Relaxed point defects in GeSi4C5 (I-4)

Each is one defect in a periodic cell, named by the atoms that it adds and removes. Nearby atoms may have rearranged, and its site needn't be the most stable one. Unless it was free, the lattice is the bulk crystal's, which may come from another functional.

One C vacancy (C39Ge8Si32, charge -2), loosely relaxed in r2SCAN+rVV10:
79
Lattice="-6.9452 6.9452 0 -6.9452 -6.9452 0 -6.9452 0 8.7876" pbc="T T T"
Si -9.761 -1.339 0.03
Si -4.166 1.38 0.002
Si -5.577 4.209 0.015
Ge -13.873 0.083 0.089
Si -11.186 1.518 0.106
C -9.705 -4.902 1.048
C -4.213 -2.053 1.033
C -6.916 -3.552 1.06
C -11.19 -1.945 1.084
C -5.51 0.724 1.149
C -9.627 2.057 1.055
C -6.935 3.488 1.106
C -8.441 6.185 1.146
C -8.371 -0.738 1.155
Si -12.925 1.719 1.959
Si -9.032 -6.268 2.187
Ge -10.433 -3.438 2.194
Si -7.606 -2.168 2.167
Si -4.85 -0.71 2.184
Si -9.028 0.688 2.2
Si -6.252 2.102 2.203
Ge -10.411 3.463 2.203
Si -7.651 4.855 2.211
Si -11.889 -0.555 2.312
C -6.218 -1.462 3.231
C -14.551 1.391 3.171
C -8.962 -2.769 3.33
C -13.202 -1.485 3.307
C -10.364 -0.009 3.333
C -3.484 -0.008 3.293
C -7.658 1.439 3.254
C -11.838 2.703 3.307
C -11.855 -4.198 3.353
C -8.983 4.201 3.363
Si -8.274 -4.208 4.329
Si -11.106 -5.578 4.392
Si -12.526 -2.796 4.41
Si -9.698 -1.39 4.388
Ge -13.912 -0.006 4.395
Ge -6.938 -0.019 4.389
Si -11.097 1.374 4.384
Si -8.329 2.78 4.401
Si -12.506 4.115 4.353
Si -9.739 5.568 4.409
C -9.672 -4.919 5.413
C -11.128 -2.028 5.424
C -9.704 2.037 5.448
C -11.162 4.911 5.444
C -13.907 -3.475 5.51
C -8.375 -0.734 5.545
C -12.452 0.723 5.534
C -5.51 0.725 5.54
C -13.886 3.46 5.474
C -15.359 -0.716 5.575
Si -13.214 -4.853 6.599
Ge -10.4 -3.472 6.554
Si -14.603 -2.092 6.608
Si -7.627 -2.094 6.596
Si -11.795 -0.692 6.575
Si -16.017 0.706 6.616
Si -9.043 0.688 6.582
Si -13.197 2.096 6.585
Ge -10.424 3.48 6.596
Si -11.815 6.266 6.616
C -13.17 -1.427 7.629
C -14.611 1.444 7.636
C -7.71 1.449 7.598
C -13.186 5.524 7.649
C -11.845 -4.151 7.672
C -8.978 -2.755 7.725
C -17.419 0.047 7.744
C -10.427 -0.002 7.683
C -15.955 -2.725 7.762
C -11.866 2.766 7.754
Si -15.263 -4.17 8.777
Si -12.53 -2.799 8.768
Si -9.736 -1.392 8.783
Ge -13.894 -0.001 8.784
Si -15.245 2.79 8.786

One C vacancy (C39Ge8Si32, charge +1, atomic moments summing to 0.5 μB), loosely relaxed in r2SCAN+rVV10:
79
Lattice="-6.9452 6.9452 0 -6.9452 -6.9452 0 -6.9452 0 8.7876" pbc="T T T"
Si -9.727 -1.384 0.007
Ge -6.943 -0.008 0.002
Si -4.167 1.375 0.002
C -9.697 -4.901 1.047
C -4.181 -2.033 1.045
C -9.739 2.003 1.049
C -6.921 -3.514 1.096
C -11.17 -1.991 1.05
C -8.381 -0.739 1.149
C -5.509 0.723 1.147
C -6.963 3.467 1.096
C -8.344 6.244 1.137
Si -9.04 -6.253 2.185
Ge -10.426 -3.468 2.201
Si -7.63 -2.111 2.205
Si -4.846 -0.693 2.19
Si -9.037 0.676 2.198
Si -6.258 2.092 2.195
Ge -10.414 3.474 2.195
Si -7.637 4.854 2.187
Si -11.772 -0.702 2.279
Si -13.198 2.114 2.282
C -6.217 -1.445 3.241
C -7.672 1.437 3.239
C -11.861 -4.194 3.341
C -8.981 -2.753 3.342
C -13.181 -1.431 3.253
C -10.398 0.006 3.317
C -3.468 -0.001 3.288
C -14.615 1.42 3.252
C -8.976 4.199 3.334
C -11.836 2.748 3.358
Si -11.111 -5.574 4.386
Si -8.324 -4.162 4.397
Si -12.513 -2.789 4.396
Si -9.718 -1.388 4.407
Ge -13.894 -0.005 4.414
Ge -6.95 -0.005 4.386
Si -11.101 1.376 4.417
Si -8.324 2.781 4.384
Si -12.516 4.168 4.398
Si -9.725 5.566 4.39
C -9.698 -4.917 5.44
C -11.143 -2.039 5.443
C -9.689 2.039 5.444
C -11.135 4.902 5.434
C -13.899 -3.469 5.486
C -15.335 -0.731 5.549
C -8.384 -0.727 5.543
C -12.453 0.722 5.548
C -5.511 0.722 5.532
C -13.891 3.467 5.489
Si -13.215 -4.851 6.57
Ge -10.411 -3.474 6.582
Si -14.585 -2.103 6.598
Si -7.644 -2.102 6.59
Si -11.794 -0.695 6.594
Si -15.982 0.689 6.583
Si -9.046 0.685 6.585
Si -13.199 2.095 6.6
Ge -10.416 3.469 6.594
Si -11.805 6.239 6.565
C -13.166 -1.445 7.642
C -14.62 1.431 7.642
C -7.681 1.451 7.614
C -13.164 5.488 7.614
C -11.876 -4.201 7.735
C -8.986 -2.755 7.738
C -15.928 -2.749 7.748
C -17.378 -0.027 7.68
C -10.418 0.002 7.688
C -11.857 2.752 7.745
Ge -13.831 -6.914 8.734
Si -18.045 1.372 8.708
Si -15.268 -4.175 8.779
Si -12.503 -2.78 8.787
Si -9.708 -1.366 8.781
Si -15.282 2.77 8.776
Si -12.531 4.163 8.781

One Si vacancy (C40Ge8Si31, charge -4), relaxed in r2SCAN+rVV10:
79
Lattice="-6.9452 6.9452 0 -6.9452 -6.9452 0 -6.9452 0 8.7876" pbc="T T T"
Si -2.79 -1.39 0.012
Ge -13.829 0.018 0.037
Si -4.163 1.377 0.002
Si -8.352 2.771 0.027
Si -5.549 4.183 0.003
C -9.692 -4.915 1.05
C -11.12 -2.027 1.046
C -4.218 -2.036 1.041
C -6.957 -3.473 1.106
C -9.575 2.081 1.113
C -6.909 3.493 1.09
C -8.406 6.212 1.146
C -8.38 -0.719 1.15
C -5.507 0.731 1.151
C -12.572 0.671 1.26
Ge -10.414 3.413 2.134
Si -9.04 -6.262 2.202
Ge -10.418 -3.461 2.193
Si -7.64 -2.095 2.185
Si -4.85 -0.704 2.188
Si -11.808 -0.648 2.16
Si -9.057 0.734 2.152
Si -13.192 2.051 2.175
Si -6.258 2.105 2.204
Si -7.637 4.846 2.202
C -6.225 -1.443 3.245
C -13.152 -1.468 3.254
C -10.408 0.007 3.29
C -3.484 -0.001 3.301
C -7.653 1.418 3.26
C -14.646 1.461 3.27
C -11.863 2.742 3.333
C -8.998 4.207 3.345
C -11.848 -4.2 3.355
C -8.98 -2.74 3.352
Si -11.109 -5.571 4.421
Si -8.347 -4.167 4.413
Si -12.52 -2.787 4.408
Si -9.735 -1.362 4.391
Ge -13.886 -0.009 4.37
Ge -6.923 0.005 4.412
Si -11.108 1.377 4.372
Si -8.325 2.785 4.372
Si -12.507 4.146 4.377
Si -9.723 5.562 4.403
C -11.13 -2.023 5.435
C -9.693 2.028 5.436
C -11.158 4.895 5.422
C -9.704 -4.904 5.464
C -13.913 -3.485 5.474
C -15.307 -0.712 5.527
C -8.379 -0.725 5.545
C -12.45 0.735 5.532
C -13.896 3.479 5.492
C -5.497 0.719 5.558
Si -13.164 -4.833 6.634
Si -14.579 -2.097 6.587
Si -7.633 -2.093 6.613
Si -11.805 -0.694 6.582
Si -16.024 0.668 6.625
Si -9.029 0.692 6.594
Si -13.207 2.097 6.595
Ge -10.403 3.483 6.586
Si -11.736 6.273 6.629
Ge -10.468 -3.506 6.658
C -13.184 -1.397 7.646
C -17.292 -0.127 7.596
C -7.663 1.42 7.641
C -14.614 1.462 7.635
C -13.154 5.508 7.639
C -11.937 -4.089 7.674
C -15.903 -2.776 7.749
C -8.98 -2.742 7.744
C -10.422 0.002 7.687
C -11.849 2.753 7.736
Si -15.246 -4.179 8.78
Si -12.519 -2.813 8.753
Si -16.679 -1.333 8.755
Ge -13.912 0.023 8.782

One Si vacancy (C40Ge8Si31, charge -3, atomic moments summing to 0.5 μB), loosely relaxed in r2SCAN+rVV10:
79
Lattice="-6.9452 6.9452 0 -6.9452 -6.9452 0 -6.9452 0 8.7876" pbc="T T T"
Si -2.786 -1.382 0.012
Ge -13.817 0.026 0.041
Si -4.162 1.374 0.002
C -11.128 -2.032 1.047
C -4.219 -2.029 1.039
C -9.694 -4.914 1.051
C -6.952 -3.477 1.106
C -8.379 -0.736 1.15
C -5.512 0.731 1.147
C -9.54 2.098 1.15
C -6.925 3.482 1.087
C -8.396 6.214 1.147
C -12.543 0.684 1.267
Si -9.04 -6.261 2.198
Ge -10.421 -3.465 2.194
Si -7.635 -2.109 2.192
Si -11.813 -0.656 2.164
Si -4.853 -0.696 2.19
Si -9.053 0.672 2.181
Si -13.197 2.052 2.182
Si -6.26 2.1 2.201
Ge -10.455 3.455 2.165
Si -7.639 4.845 2.197
C -13.159 -1.471 3.247
C -6.223 -1.439 3.247
C -11.856 -4.205 3.349
C -10.413 -0.004 3.295
C -3.483 -0.001 3.297
C -7.665 1.425 3.251
C -14.648 1.461 3.268
C -11.868 2.744 3.345
C -9.002 4.197 3.334
C -8.984 -2.743 3.351
Si -11.11 -5.571 4.416
Si -8.345 -4.166 4.411
Si -12.527 -2.79 4.399
Si -9.739 -1.373 4.399
Ge -13.887 -0.008 4.364
Ge -6.927 0.003 4.415
Si -11.104 1.375 4.382
Si -8.324 2.786 4.379
Si -12.513 4.154 4.387
Si -9.73 5.565 4.403
C -11.142 -2.025 5.43
C -9.69 2.03 5.44
C -11.157 4.902 5.431
C -9.705 -4.903 5.458
C -13.911 -3.484 5.479
C -15.309 -0.719 5.515
C -8.383 -0.727 5.544
C -12.45 0.731 5.527
C -13.896 3.48 5.496
C -5.499 0.725 5.557
Si -13.162 -4.831 6.641
Ge -10.472 -3.498 6.641
Si -14.584 -2.096 6.586
Si -7.629 -2.087 6.608
Si -11.802 -0.693 6.58
Si -16.021 0.668 6.61
Si -9.024 0.691 6.596
Si -13.2 2.095 6.586
Ge -10.403 3.484 6.588
Si -11.735 6.283 6.635
C -13.185 -1.397 7.641
C -17.278 -0.105 7.615
C -7.66 1.423 7.649
C -14.613 1.453 7.621
C -13.151 5.513 7.641
C -11.921 -4.089 7.681
C -15.907 -2.775 7.749
C -8.985 -2.736 7.735
C -10.418 0.001 7.687
C -11.849 2.746 7.733
Si -12.52 -2.81 8.747
Si -15.25 -4.178 8.782
Si -16.681 -1.343 8.757
Ge -13.909 0.017 8.779
Si -15.268 2.787 8.759
Si -12.493 4.179 8.779

One Ge vacancy (C40Ge7Si32, charge -4), relaxed in r2SCAN+rVV10:
79
Lattice="-6.9452 6.9452 0 -6.9452 -6.9452 0 -6.9452 0 8.7876" pbc="T T T"
Si -5.58 -2.8 0.005
Si -2.722 -1.36 0.044
Ge -6.942 0 0.002
Si -11.165 1.357 0.037
Si -8.309 2.799 0.004
C -11.138 -2.028 1.049
C -4.218 -2.041 1.038
C -9.669 2.045 1.038
C -9.692 -4.916 1.05
C -6.961 -3.477 1.095
C -6.929 3.476 1.098
C -8.384 -0.72 1.153
C -5.504 0.723 1.153
C -12.378 0.769 1.201
C -8.466 6.171 1.216
Si -9.012 -6.306 2.149
Si -11.823 -0.641 2.143
Ge -10.415 -3.472 2.176
Si -7.634 -2.11 2.195
Si -4.841 -0.7 2.199
Si -9.047 0.698 2.199
Si -13.186 2.044 2.151
Si -6.253 2.109 2.196
Ge -10.416 3.473 2.2
Si -7.65 4.897 2.154
C -13.157 -1.433 3.234
C -14.619 1.434 3.234
C -11.852 -4.189 3.348
C -8.98 -2.752 3.347
C -6.226 -1.438 3.25
C -10.406 -0.015 3.306
C -3.489 0.017 3.31
C -7.662 1.439 3.25
C -11.872 2.763 3.356
C -8.965 4.182 3.36
Si -11.123 -5.575 4.408
Si -8.313 -4.179 4.382
Si -12.518 -2.766 4.382
Si -9.709 -1.37 4.409
Ge -13.888 0 4.372
Ge -6.944 0.001 4.418
Si -11.108 1.38 4.383
Si -8.325 2.781 4.406
Si -12.51 4.162 4.407
Si -9.726 5.566 4.385
C -9.696 -4.906 5.443
C -11.133 -2.035 5.443
C -9.707 2.02 5.432
C -11.127 4.926 5.433
C -13.873 -3.458 5.481
C -15.327 -0.716 5.54
C -12.452 0.72 5.54
C -13.906 3.461 5.483
C -8.377 -0.729 5.558
C -5.51 0.733 5.556
Si -13.246 -4.878 6.646
Ge -10.414 -3.471 6.614
Si -14.588 -2.103 6.591
Si -7.583 -2.065 6.645
Si -11.778 -0.69 6.594
Si -15.998 0.691 6.596
Si -8.99 0.704 6.639
Si -13.19 2.104 6.592
Ge -10.416 3.472 6.59
Si -11.844 6.24 6.636
C -13.165 -1.438 7.637
C -14.609 1.441 7.637
C -7.715 1.519 7.581
C -13.118 5.434 7.585
C -11.86 -4.193 7.741
C -8.972 -2.748 7.741
C -17.365 0.018 7.694
C -10.412 -0.014 7.693
C -15.933 -2.723 7.751
C -11.847 2.727 7.753
Si -15.248 -4.222 8.749
Si -16.688 -1.364 8.786
Si -11.09 1.365 8.785
Si -12.531 4.221 8.751

One Ge vacancy (C40Ge7Si32, charge -3, atomic moments summing to 0.5 μB), loosely relaxed in r2SCAN+rVV10:
79
Lattice="-6.9452 6.9452 0 -6.9452 -6.9452 0 -6.9452 0 8.7876" pbc="T T T"
Si -5.579 -2.795 0.003
Si -9.735 -1.369 0.001
Si -2.734 -1.362 0.038
Ge -6.942 0 0.002
Si -11.147 1.362 0.025
Si -4.153 1.366 0.002
Si -8.309 2.796 0.002
C -4.216 -2.042 1.039
C -9.671 2.046 1.04
C -9.696 -4.916 1.053
C -6.957 -3.476 1.098
C -11.134 -2.03 1.051
C -6.934 3.477 1.1
C -8.382 -0.72 1.154
C -5.506 0.722 1.155
C -12.367 0.77 1.197
C -8.462 6.179 1.202
Si -11.819 -0.654 2.149
Si -9.016 -6.298 2.155
Ge -10.416 -3.473 2.184
Si -7.635 -2.107 2.197
Si -4.841 -0.7 2.198
Si -9.047 0.698 2.198
Si -13.191 2.052 2.159
Si -6.254 2.107 2.197
Ge -10.415 3.475 2.2
Si -7.647 4.897 2.155
C -13.16 -1.435 3.235
C -6.225 -1.437 3.25
C -14.619 1.436 3.236
C -11.854 -4.192 3.348
C -8.98 -2.751 3.347
C -10.411 -0.012 3.304
C -3.486 0.013 3.309
C -7.664 1.438 3.25
C -11.868 2.758 3.351
C -8.969 4.189 3.358
Si -11.117 -5.573 4.405
Si -8.314 -4.175 4.385
Si -12.517 -2.77 4.383
Si -9.717 -1.374 4.406
Ge -13.89 0 4.374
Ge -6.943 0 4.413
Si -11.108 1.377 4.387
Si -8.326 2.781 4.401
Si -12.512 4.162 4.402
Si -9.727 5.567 4.388
C -9.693 -4.907 5.443
C -11.137 -2.035 5.444
C -9.703 2.02 5.44
C -11.134 4.919 5.437
C -13.879 -3.464 5.485
C -15.328 -0.718 5.54
C -12.454 0.721 5.54
C -13.9 3.468 5.488
C -8.38 -0.729 5.554
C -5.507 0.731 5.552
Si -13.222 -4.872 6.634
Ge -10.412 -3.47 6.607
Si -14.588 -2.102 6.591
Si -7.602 -2.068 6.639
Si -11.786 -0.691 6.593
Si -15.991 0.691 6.594
Si -9.011 0.69 6.628
Si -13.19 2.103 6.593
Ge -10.419 3.47 6.59
Si -11.828 6.252 6.63
C -13.169 -1.439 7.637
C -14.607 1.441 7.638
C -7.715 1.525 7.574
C -13.114 5.434 7.585
C -11.854 -4.192 7.742
C -15.931 -2.736 7.748
C -8.976 -2.747 7.742
C -17.356 0.012 7.693
C -10.42 -0.012 7.695
C -11.849 2.736 7.753
Si -15.254 -4.211 8.771
Si -12.525 4.21 8.77

One interstitial C atom (C41Ge8Si32, charge +2), loosely relaxed in r2SCAN+rVV10:
81
Lattice="-6.9452 6.9452 0 -6.9452 -6.9452 0 -6.9452 0 8.7876" pbc="T T T"
Si -5.567 -2.781 0.001
Si -5.538 4.137 0.001
C -9.669 -4.946 1.036
C -11.072 -2.115 1.033
C -4.207 -2.044 1.048
C -6.988 -3.405 1.084
C -8.379 -0.704 1.137
C -11.865 0.476 1.099
C -5.493 0.716 1.141
C -13.051 0.942 1.149
C -9.621 2.063 1.053
C -6.907 3.467 1.096
C -8.422 6.183 1.161
Si -9.057 -6.274 2.204
Ge -10.373 -3.545 2.209
Si -7.652 -2.045 2.208
Si -4.848 -0.695 2.194
Si -8.999 0.697 2.196
Si -6.228 2.082 2.197
Ge -10.409 3.48 2.185
Si -7.615 4.822 2.189
Si -11.614 -0.922 2.316
Si -13.371 2.315 2.34
C -13.133 -1.45 3.229
C -6.218 -1.434 3.247
C -7.643 1.436 3.245
C -11.835 -4.213 3.347
C -10.36 -0.01 3.326
C -3.472 -0.015 3.297
C -14.664 1.437 3.298
C -11.864 2.747 3.327
C -8.965 4.188 3.335
C -8.968 -2.752 3.353
Si -11.098 -5.586 4.399
Si -8.338 -4.153 4.435
Si -12.498 -2.812 4.4
Si -9.689 -1.397 4.432
Ge -13.857 -0.009 4.386
Ge -6.929 0.002 4.397
Si -11.114 1.37 4.388
Si -8.308 2.773 4.381
Si -12.5 4.179 4.398
Si -9.709 5.558 4.386
C -11.131 -2.043 5.442
C -9.699 2.039 5.411
C -11.125 4.906 5.436
C -9.694 -4.915 5.455
C -13.875 -3.488 5.489
C -15.292 -0.742 5.512
C -12.439 0.718 5.532
C -5.493 0.715 5.544
C -13.873 3.468 5.491
C -8.357 -0.726 5.554
Si -15.925 0.676 6.543
Si -9.072 0.693 6.547
Si -13.182 -4.866 6.579
Ge -10.405 -3.47 6.586
Si -14.56 -2.109 6.578
Si -7.618 -2.114 6.582
Si -11.792 -0.701 6.581
Si -13.174 2.089 6.586
Ge -10.406 3.467 6.577
Si -11.771 6.25 6.568
C -13.155 -1.451 7.632
C -17.294 -0.038 7.63
C -14.587 1.434 7.625
C -7.698 1.459 7.59
C -13.135 5.502 7.647
C -15.908 -2.758 7.712
C -8.963 -2.751 7.736
C -10.415 -0.01 7.676
C -11.835 2.742 7.729
C -11.846 -4.219 7.757
Ge -7.18 -0.091 8.625
Si -17.794 1.425 8.629
Si -15.282 -4.159 8.768
Si -16.625 -1.401 8.772
Si -9.761 -1.403 8.778
Ge -13.869 -0.004 8.776
Si -11.102 1.362 8.779
Si -15.204 2.793 8.77

One interstitial C atom (C41Ge8Si32, charge +4), loosely relaxed in r2SCAN+rVV10:
81
Lattice="-6.9452 6.9452 0 -6.9452 -6.9452 0 -6.9452 0 8.7876" pbc="T T T"
Si -8.318 -4.165 0
Ge -6.942 -0.012 0.002
C -9.708 -4.904 1.035
C -4.201 -2.027 1.042
C -6.955 -3.459 1.092
C -5.512 0.725 1.14
C -12.444 0.775 1.131
C -9.66 2.065 1.057
C -8.41 6.251 1.129
C -11.374 -2.084 1.153
C -8.412 -0.727 1.16
C -6.745 3.638 1.214
C -12.688 -2.362 1.807
Si -9.07 -6.25 2.194
Si -7.631 -2.096 2.197
Si -4.852 -0.702 2.199
Si -11.706 -0.478 2.221
Si -9.006 0.715 2.194
Si -13.201 2.137 2.19
Ge -10.449 3.484 2.191
Si -7.838 4.91 2.223
Ge -10.372 -3.573 2.279
Si -6.191 2.01 2.281
C -13.057 -1.609 3.03
C -6.227 -1.431 3.242
C -14.614 1.433 3.215
C -7.654 1.45 3.245
C -8.977 -2.743 3.343
C -10.366 0.042 3.313
C -3.473 -0.012 3.298
C -11.86 2.757 3.344
C -11.818 -4.258 3.402
C -9.019 4.184 3.372
Si -11.086 -5.621 4.439
Si -8.322 -4.162 4.403
Si -9.715 -1.371 4.401
Ge -6.937 -0.007 4.4
Ge -13.944 0.101 4.445
Si -11.091 1.411 4.398
Si -8.314 2.773 4.397
Si -12.517 4.174 4.384
Si -9.753 5.57 4.404
Si -12.469 -2.874 4.459
C -11.134 -2.027 5.434
C -9.678 2.038 5.439
C -11.147 4.914 5.444
C -9.678 -4.921 5.458
C -13.897 -3.472 5.499
C -15.318 -0.74 5.531
C -8.389 -0.713 5.533
C -12.444 0.699 5.504
C -13.893 3.476 5.482
C -5.511 0.723 5.55
Si -13.196 -4.858 6.603
Ge -10.417 -3.479 6.586
Si -14.571 -2.099 6.603
Si -7.648 -2.081 6.554
Si -11.797 -0.701 6.589
Si -15.979 0.696 6.597
Si -9.04 0.692 6.588
Si -13.207 2.089 6.552
Ge -10.392 3.474 6.55
Si -11.797 6.263 6.563
C -13.171 -1.432 7.639
C -7.671 1.438 7.646
C -13.179 5.535 7.598
C -11.851 -4.18 7.732
C -15.951 -2.751 7.75
C -8.965 -2.722 7.738
C -17.375 -0.004 7.699
C -10.426 0.003 7.674
C -14.59 1.446 7.652
C -11.832 2.705 7.672
Si -12.503 4.137 8.53
Si -16.619 -1.34 8.742
Si -15.339 2.769 8.702
Ge -13.889 -6.934 8.783
Si -12.519 -2.775 8.784
Si -9.756 -1.362 8.774
Si -18.042 1.414 8.768
Si -11.111 1.358 8.775

One interstitial C atom (C41Ge8Si32, charge -2), loosely relaxed in r2SCAN+rVV10:
81
Lattice="-6.9452 6.9452 0 -6.9452 -6.9452 0 -6.9452 0 8.7876" pbc="T T T"
C -11.156 -1.932 0.944
C -9.703 -4.886 1.039
C -4.205 -2.013 1.03
C -9.707 2.05 1.015
C -7.041 3.518 1
C -6.95 -3.445 1.074
C -8.381 -0.709 1.136
C -12.474 0.765 1.111
C -8.411 6.254 1.123
C -5.496 0.738 1.158
Ge -10.418 -3.35 2.069
Si -6.341 2.16 2.067
Si -9.059 -6.23 2.2
Si -7.643 -2.079 2.195
Si -4.844 -0.674 2.21
Si -11.826 -0.647 2.167
Si -9.045 0.711 2.175
Si -13.216 2.123 2.179
Ge -10.421 3.487 2.175
Si -7.646 4.883 2.178
C -12.074 -3.763 2.898
C -6.219 -1.432 3.238
C -13.221 -1.319 3.234
C -7.649 1.449 3.217
C -14.64 1.493 3.221
C -9.015 -2.722 3.323
C -3.423 -0.081 3.305
C -10.433 0.035 3.258
C -11.865 2.768 3.323
C -8.969 4.178 3.318
C -11.664 -4.411 4.062
Si -8.358 -4.151 4.374
Si -12.537 -2.726 4.352
Si -9.747 -1.336 4.36
Ge -6.91 0.02 4.378
Ge -13.927 0.069 4.372
Si -11.119 1.396 4.37
Si -8.309 2.785 4.359
Si -12.518 4.172 4.384
Si -9.693 5.516 4.393
Si -10.954 -5.825 4.599
C -11.154 -1.962 5.397
C -9.694 2.04 5.414
C -11.131 4.894 5.445
C -9.578 -4.965 5.537
C -13.912 -3.456 5.461
C -15.32 -0.722 5.543
C -8.385 -0.7 5.506
C -12.469 0.765 5.524
C -13.907 3.492 5.474
C -5.508 0.614 5.636
Si -13.174 -4.85 6.539
Ge -10.46 -3.471 6.494
Si -14.578 -2.095 6.574
Si -7.664 -2.08 6.571
Si -11.797 -0.653 6.561
Si -15.923 0.671 6.647
Si -9.042 0.702 6.564
Si -13.207 2.119 6.592
Ge -10.408 3.465 6.591
Si -11.8 6.193 6.647
C -13.16 -1.424 7.613
C -7.669 1.461 7.604
C -13.205 5.493 7.641
C -11.861 -4.177 7.698
C -15.922 -2.733 7.728
C -9.035 -2.729 7.674
C -17.349 0.02 7.673
C -10.427 0.031 7.67
C -14.575 1.436 7.668
C -11.859 2.765 7.734
Si -16.665 -1.336 8.747
Si -18.065 1.397 8.746
Si -15.318 2.815 8.713
Si -15.266 -4.154 8.76
Si -12.51 -2.767 8.753
Si -9.742 -1.358 8.753
Ge -13.865 -0.001 8.787
Ge -6.966 0.018 8.755
Si -11.114 1.396 8.78
Si -12.546 4.18 8.761

One interstitial C atom (C41Ge8Si32, charge +1, atomic moments summing to 0.6 μB), loosely relaxed in r2SCAN+rVV10:
81
Lattice="-6.9452 6.9452 0 -6.9452 -6.9452 0 -6.9452 0 8.7876" pbc="T T T"
Si -5.585 -2.779 0.004
Si -5.522 4.135 0.003
C -9.663 -4.964 1.033
C -11.043 -2.163 1.033
C -4.225 -2.047 1.048
C -7.018 -3.362 1.082
C -8.385 -0.686 1.137
C -11.841 0.47 1.109
C -5.493 0.718 1.141
C -13.073 0.945 1.131
C -9.578 2.095 1.055
C -6.891 3.471 1.096
C -8.464 6.149 1.166
Si -9.053 -6.288 2.201
Ge -10.36 -3.563 2.206
Si -7.662 -2.029 2.205
Si -4.852 -0.695 2.195
Si -9.003 0.711 2.195
Si -6.225 2.085 2.198
Ge -10.406 3.483 2.183
Si -7.62 4.819 2.189
Si -11.616 -0.922 2.251
Si -13.367 2.312 2.272
C -13.126 -1.455 3.214
C -6.222 -1.429 3.249
C -7.64 1.439 3.249
C -11.83 -4.219 3.349
C -10.363 -0.018 3.316
C -3.476 -0.015 3.302
C -14.66 1.446 3.282
C -11.871 2.75 3.31
C -8.965 4.188 3.344
C -8.967 -2.751 3.356
Si -11.099 -5.588 4.406
Si -8.333 -4.155 4.428
Si -12.495 -2.811 4.393
Si -9.693 -1.393 4.427
Ge -13.853 -0.005 4.361
Ge -6.927 0.005 4.403
Si -11.118 1.366 4.366
Si -8.307 2.772 4.387
Si -12.503 4.176 4.392
Si -9.71 5.56 4.391
C -11.131 -2.045 5.441
C -9.703 2.033 5.405
C -11.131 4.911 5.441
C -9.693 -4.914 5.457
C -13.87 -3.491 5.493
C -15.288 -0.735 5.507
C -12.439 0.717 5.52
C -13.872 3.469 5.491
C -8.356 -0.727 5.555
C -5.493 0.716 5.555
Si -15.928 0.678 6.55
Si -13.183 -4.871 6.602
Ge -10.41 -3.474 6.595
Si -14.56 -2.107 6.573
Si -7.613 -2.109 6.59
Si -11.793 -0.7 6.575
Si -9.07 0.691 6.551
Si -13.171 2.087 6.579
Ge -10.407 3.465 6.571
Si -11.772 6.257 6.591
C -13.157 -1.444 7.627
C -17.29 -0.025 7.643
C -14.582 1.44 7.622
C -7.704 1.446 7.598
C -15.908 -2.757 7.706
C -8.962 -2.75 7.733
C -10.419 -0.016 7.674
C -11.833 2.736 7.723
C -13.139 5.504 7.664
C -11.844 -4.22 7.776
Ge -7.179 -0.092 8.691
Si -17.798 1.426 8.7
Si -15.28 -4.16 8.767
Si -16.627 -1.401 8.774
Si -9.775 -1.414 8.782
Ge -13.872 0.001 8.776
Si -11.099 1.357 8.776
Si -15.188 2.804 8.771

One interstitial C atom (C41Ge8Si32, charge +3, atomic moments summing to 0.6 μB), relaxed in r2SCAN+rVV10:
81
Lattice="-6.9452 6.9452 0 -6.9452 -6.9452 0 -6.9452 0 8.7876" pbc="T T T"
Ge -6.94 -6.939 0
Si -8.323 -4.167 0.001
Ge -6.947 -0.012 0.004
C -9.705 -4.911 1.038
C -4.198 -2.031 1.044
C -6.954 -3.46 1.092
C -5.511 0.715 1.144
C -12.439 0.771 1.132
C -9.651 2.065 1.056
C -8.408 6.247 1.131
C -11.324 -2.098 1.162
C -8.419 -0.731 1.159
C -6.784 3.579 1.208
C -12.756 -2.269 1.742
Si -9.068 -6.246 2.191
Si -7.636 -2.098 2.201
Si -4.851 -0.702 2.198
Si -11.713 -0.501 2.217
Si -9.005 0.712 2.196
Si -13.203 2.133 2.191
Ge -10.443 3.478 2.191
Si -7.825 4.905 2.218
Ge -10.381 -3.542 2.253
Si -6.202 2.03 2.261
C -13.073 -1.597 3.079
C -6.225 -1.435 3.243
C -14.618 1.439 3.216
C -8.974 -2.748 3.349
C -10.372 0.035 3.313
C -3.471 -0.011 3.297
C -7.652 1.442 3.251
C -11.859 2.753 3.345
C -11.822 -4.246 3.385
C -9.014 4.184 3.372
Si -11.09 -5.606 4.426
Si -8.32 -4.162 4.399
Si -12.475 -2.858 4.44
Si -9.715 -1.378 4.403
Ge -6.936 -0.007 4.4
Ge -13.925 0.061 4.394
Si -11.094 1.403 4.399
Si -8.31 2.771 4.399
Si -12.517 4.171 4.386
Si -9.748 5.572 4.406
C -11.132 -2.034 5.439
C -9.68 2.036 5.441
C -11.146 4.913 5.445
C -9.678 -4.919 5.454
C -13.894 -3.475 5.502
C -15.313 -0.735 5.526
C -8.385 -0.715 5.535
C -12.449 0.696 5.501
C -5.508 0.725 5.548
C -13.89 3.473 5.486
Si -13.195 -4.857 6.602
Ge -10.41 -3.477 6.588
Si -14.575 -2.098 6.602
Si -7.647 -2.084 6.56
Si -11.797 -0.703 6.584
Si -15.972 0.7 6.595
Si -9.039 0.689 6.59
Si -13.208 2.082 6.556
Ge -10.396 3.473 6.558
Si -11.793 6.266 6.564
C -13.171 -1.433 7.638
C -7.668 1.438 7.645
C -13.174 5.532 7.603
C -11.849 -4.181 7.734
C -8.966 -2.723 7.736
C -17.37 0.003 7.692
C -10.428 0.003 7.675
C -14.591 1.453 7.659
C -11.838 2.709 7.685
C -15.955 -2.746 7.754
Si -12.505 4.143 8.56
Si -15.289 2.804 8.739
Si -12.517 -2.775 8.783
Si -9.752 -1.364 8.772
Si -16.664 -1.348 8.761
Si -18.032 1.415 8.77
Si -11.111 1.357 8.783
